Relaxed surfaces of Ti2O3 (Pnma)

Miller indices refer to the conventional cell with roughly a = 7.8 Å, b = 2.8 Å, c = 8.1 Å. A slab's termination, or an adsorbate's site, needn't be the most stable one. Unless it was free, the lattice is the bulk crystal's, which may come from another functional.

A (013) slab with NH3 added as an adsorbate (3 H, 1 N, 96 O and 64 Ti atoms), relaxed in r2SCAN+U with the first 52 atoms held:
164
Lattice="7.8459 0 0 -0.0253 23.7905 0 0 0 21.4346" pbc="T T F"
O 1.43 4.027 5.294
O 2.401 9.977 5.388
O 1.36 15.947 5.368
O 2.354 21.837 5.399
Ti 2.269 2.561 6.097
Ti 7.709 4.58 6.116
Ti 2.215 14.479 6.143
O 5.897 17.624 6.147
O 3.531 0.933 6.171
O 0.304 6.911 6.196
Ti 1.543 8.53 6.185
Ti 3.987 10.552 6.177
O 3.49 12.856 6.211
Ti 7.678 16.61 6.188
Ti 1.529 20.368 6.21
Ti 3.95 22.432 6.154
O 6.781 2.802 6.289
O 4.888 8.775 6.349
O 0.377 18.715 6.33
O 6.729 14.748 6.395
O 4.871 20.692 6.365
O 5.98 5.579 6.572
O 5.695 11.568 6.615
O 5.683 23.421 6.596
O 1.004 0.962 6.654
O 4.058 3.522 6.706
O 2.833 6.939 6.707
O 7.612 9.459 6.745
O 0.972 12.886 6.691
O 4.036 15.42 6.75
O 2.875 18.855 6.747
O 7.575 21.29 6.739
Ti 5.226 1.753 6.79
Ti 5.196 13.674 6.814
Ti 6.463 7.666 6.877
Ti 4.187 17.343 6.894
Ti 6.369 19.493 6.904
Ti 4.119 5.436 6.991
Ti 7.557 11.393 6.998
Ti 7.551 23.239 6.954
Ti 0.105 2.472 7.987
Ti 3.772 8.488 8.034
Ti 3.765 20.331 8.029
Ti 2.412 0.596 8.092
O 2.162 2.575 8.061
Ti 1.432 6.527 8.124
O 1.748 8.593 8.122
Ti 2.398 12.51 8.12
Ti 0.049 14.431 8.064
O 2.117 14.498 8.112
O 1.741 20.472 8.143
Ti 1.448 18.4 8.155
O 0.352 4.728 8.108
O 3.499 22.567 8.149
O 3.517 10.7 8.17
O 0.309 16.644 8.187
O 4.922 18.585 8.314
O 6.903 0.746 8.353
O 4.828 6.752 8.356
O 6.879 12.683 8.403
O 2.912 5.071 8.62
O 0.974 11.044 8.646
O 0.968 22.916 8.61
O 4.324 1.265 8.691
O 7.436 7.243 8.736
O 4.319 13.194 8.727
O 2.906 16.989 8.687
O 6.117 3.272 8.753
Ti 4.044 3.371 8.824
Ti 6.334 5.345 8.76
O 5.586 9.298 8.79
O 7.449 19.138 8.794
O 5.575 21.178 8.79
Ti 5.37 23.241 8.849
Ti 7.665 9.327 8.899
Ti 5.383 11.385 8.897
Ti 3.996 15.277 8.855
O 6.137 15.299 8.885
Ti 7.652 21.21 8.867
Ti 6.384 17.325 9.152
Ti 0.16 0.473 10.008
Ti 2.426 22.217 10.027
O 2.24 0.504 10.124
O 0.392 2.555 10.14
Ti 1.49 4.462 10.124
Ti 3.778 6.42 10.077
O 1.707 6.522 10.138
Ti 2.437 10.334 10.062
Ti 0.149 12.375 10.062
Ti 3.741 18.295 10.079
O 3.507 8.519 10.216
O 2.232 12.401 10.161
O 0.382 14.467 10.247
Ti 1.496 16.368 10.202
O 1.721 18.432 10.21
O 3.524 20.393 10.185
O 4.907 4.717 10.272
O 6.839 10.662 10.305
O 6.831 22.547 10.281
O 4.86 16.614 10.403
O 0.92 20.943 10.545
O 2.984 3.031 10.556
O 0.929 9.038 10.551
O 2.985 14.914 10.633
O 4.294 22.892 10.746
O 6.095 1.212 10.78
Ti 6.389 3.274 10.756
O 7.468 5.067 10.771
O 5.664 7.208 10.837
Ti 5.421 9.189 10.811
O 4.307 10.995 10.782
O 6.073 13.094 10.823
O 5.693 19.045 10.78
Ti 5.404 21.085 10.805
Ti 4.073 1.316 10.871
Ti 7.72 7.319 10.905
Ti 4.053 13.191 10.934
Ti 6.423 15.178 10.916
O 7.488 16.994 10.907
Ti 7.763 19.226 10.959
Ti 3.704 4.357 11.909
Ti 0.25 22.224 11.941
Ti 1.383 2.16 11.973
Ti 0.256 10.317 11.959
Ti 3.702 16.252 12.004
Ti 2.604 8.035 12.113
Ti 1.386 14.051 12.055
Ti 2.614 19.937 12.081
O 0.234 0.364 12.161
O 5 2.856 12.188
O 3.769 6.26 12.195
O 6.821 8.813 12.249
O 0.224 12.245 12.202
O 3.741 18.19 12.211
O 6.809 20.707 12.222
O 1.841 4.225 12.321
O 2.125 10.142 12.322
O 5.001 14.73 12.264
O 2.124 22.058 12.293
O 1.83 16.124 12.389
O 2.959 1.036 12.561
O 1.046 6.984 12.608
O 2.95 12.899 12.621
Ti 6.302 1.288 12.716
O 7.529 2.908 12.677
O 4.297 8.836 12.745
O 1.052 18.953 12.667
O 4.307 20.746 12.7
Ti 3.826 23.087 12.736
Ti 0.107 5.215 12.769
Ti 5.558 7.221 12.801
Ti 3.846 11.147 12.782
Ti 6.298 13.157 12.76
O 7.549 14.774 12.824
Ti 5.552 19.108 12.769
Ti 0.157 17.108 12.986
O 5.431 23.624 13.524
O 6.394 5.754 13.611
O 5.451 11.7 13.563
O 6.333 17.68 13.652
N 0.993 17.125 15.069
H 1.72 17.831 15.112
H 1.38 16.253 15.407
H 0.249 17.405 15.697

A (013) slab (96 O and 64 Ti atoms), relaxed in r2SCAN+U with the first 52 atoms held:
160
Lattice="7.8459 0 0 -0.0253 23.7905 0 0 0 21.4346" pbc="T T F"
O 1.43 4.027 5.294
O 2.401 9.977 5.388
O 1.36 15.947 5.368
O 2.354 21.837 5.399
Ti 2.269 2.561 6.097
Ti 7.709 4.58 6.116
Ti 2.215 14.479 6.143
O 5.897 17.624 6.147
O 3.531 0.933 6.171
O 0.304 6.911 6.196
Ti 1.543 8.53 6.185
Ti 3.987 10.552 6.177
O 3.49 12.856 6.211
Ti 7.678 16.61 6.188
Ti 1.529 20.368 6.21
Ti 3.95 22.432 6.154
O 6.781 2.802 6.289
O 4.888 8.775 6.349
O 0.377 18.715 6.33
O 6.729 14.748 6.395
O 4.871 20.692 6.365
O 5.98 5.579 6.572
O 5.695 11.568 6.615
O 5.683 23.421 6.596
O 1.004 0.962 6.654
O 4.058 3.522 6.706
O 2.833 6.939 6.707
O 7.612 9.459 6.745
O 0.972 12.886 6.691
O 4.036 15.42 6.75
O 2.875 18.855 6.747
O 7.575 21.29 6.739
Ti 5.226 1.753 6.79
Ti 5.196 13.674 6.814
Ti 6.463 7.666 6.877
Ti 4.187 17.343 6.894
Ti 6.369 19.493 6.904
Ti 4.119 5.436 6.991
Ti 7.557 11.393 6.998
Ti 7.551 23.239 6.954
Ti 0.105 2.472 7.987
Ti 3.772 8.488 8.034
Ti 3.765 20.331 8.029
Ti 2.412 0.596 8.092
O 2.162 2.575 8.061
Ti 1.432 6.527 8.124
O 1.748 8.593 8.122
Ti 2.398 12.51 8.12
Ti 0.049 14.431 8.064
O 2.117 14.498 8.112
O 1.741 20.472 8.143
Ti 1.448 18.4 8.155
O 0.352 4.728 8.108
O 3.5 22.565 8.149
O 3.516 10.701 8.17
O 0.31 16.643 8.187
O 4.922 18.585 8.317
O 6.904 0.745 8.352
O 4.828 6.752 8.356
O 6.879 12.685 8.403
O 2.912 5.071 8.621
O 0.972 11.042 8.644
O 0.969 22.917 8.609
O 4.325 1.264 8.691
O 7.435 7.244 8.736
O 4.317 13.196 8.728
O 2.907 16.99 8.687
O 6.118 3.272 8.752
Ti 4.044 3.371 8.825
Ti 6.334 5.346 8.761
O 5.584 9.299 8.791
O 7.447 19.138 8.793
O 5.575 21.177 8.793
Ti 5.37 23.243 8.85
Ti 7.662 9.327 8.9
Ti 5.381 11.387 8.901
Ti 3.995 15.276 8.856
O 6.133 15.299 8.881
Ti 7.652 21.215 8.866
Ti 6.377 17.321 9.144
Ti 0.162 0.473 10.008
Ti 2.431 22.218 10.027
O 2.242 0.502 10.123
O 0.394 2.555 10.138
Ti 1.491 4.463 10.124
Ti 3.778 6.42 10.078
O 1.707 6.522 10.137
Ti 2.433 10.331 10.06
Ti 0.149 12.375 10.061
Ti 3.739 18.294 10.084
O 3.505 8.517 10.215
O 2.232 12.398 10.155
O 0.381 14.464 10.245
Ti 1.502 16.361 10.197
O 1.714 18.428 10.204
O 3.525 20.39 10.192
O 4.907 4.716 10.272
O 6.838 10.662 10.305
O 6.832 22.547 10.281
O 4.858 16.613 10.405
O 0.924 20.951 10.539
O 2.985 3.029 10.558
O 0.926 9.038 10.552
O 2.977 14.921 10.638
O 4.297 22.89 10.745
O 6.099 1.213 10.779
Ti 6.389 3.274 10.755
O 7.468 5.067 10.768
O 5.662 7.208 10.837
Ti 5.417 9.189 10.813
O 4.301 10.993 10.782
O 6.064 13.09 10.821
O 5.697 19.047 10.789
Ti 5.411 21.082 10.805
Ti 4.077 1.316 10.871
Ti 7.718 7.317 10.905
Ti 4.041 13.192 10.935
Ti 6.412 15.164 10.912
O 7.482 16.982 10.902
Ti 7.763 19.242 10.944
Ti 3.705 4.357 11.911
Ti 0.257 22.228 11.944
Ti 1.389 2.163 11.968
Ti 0.251 10.317 11.96
Ti 3.697 16.253 12.01
Ti 2.599 8.032 12.112
Ti 1.371 14.053 12.075
Ti 2.631 19.942 12.099
O 0.24 0.366 12.16
O 5.002 2.854 12.187
O 3.766 6.26 12.194
O 6.819 8.813 12.25
O 0.216 12.247 12.202
O 3.756 18.192 12.212
O 6.822 20.702 12.22
O 1.842 4.225 12.319
O 2.119 10.138 12.323
O 4.988 14.725 12.26
O 2.128 22.053 12.298
O 1.827 16.134 12.419
O 2.964 1.033 12.559
O 1.041 6.98 12.605
O 2.941 12.899 12.615
Ti 6.306 1.29 12.717
O 7.53 2.912 12.671
O 4.293 8.834 12.742
O 1.064 18.944 12.66
O 4.324 20.751 12.697
Ti 3.832 23.088 12.738
Ti 0.104 5.209 12.769
Ti 5.556 7.22 12.803
Ti 3.838 11.142 12.783
Ti 6.285 13.155 12.761
O 7.526 14.778 12.794
Ti 5.565 19.112 12.782
Ti 0.151 17.166 12.876
O 5.439 23.62 13.516
O 6.387 5.746 13.603
O 5.445 11.691 13.555
O 6.397 17.699 13.662
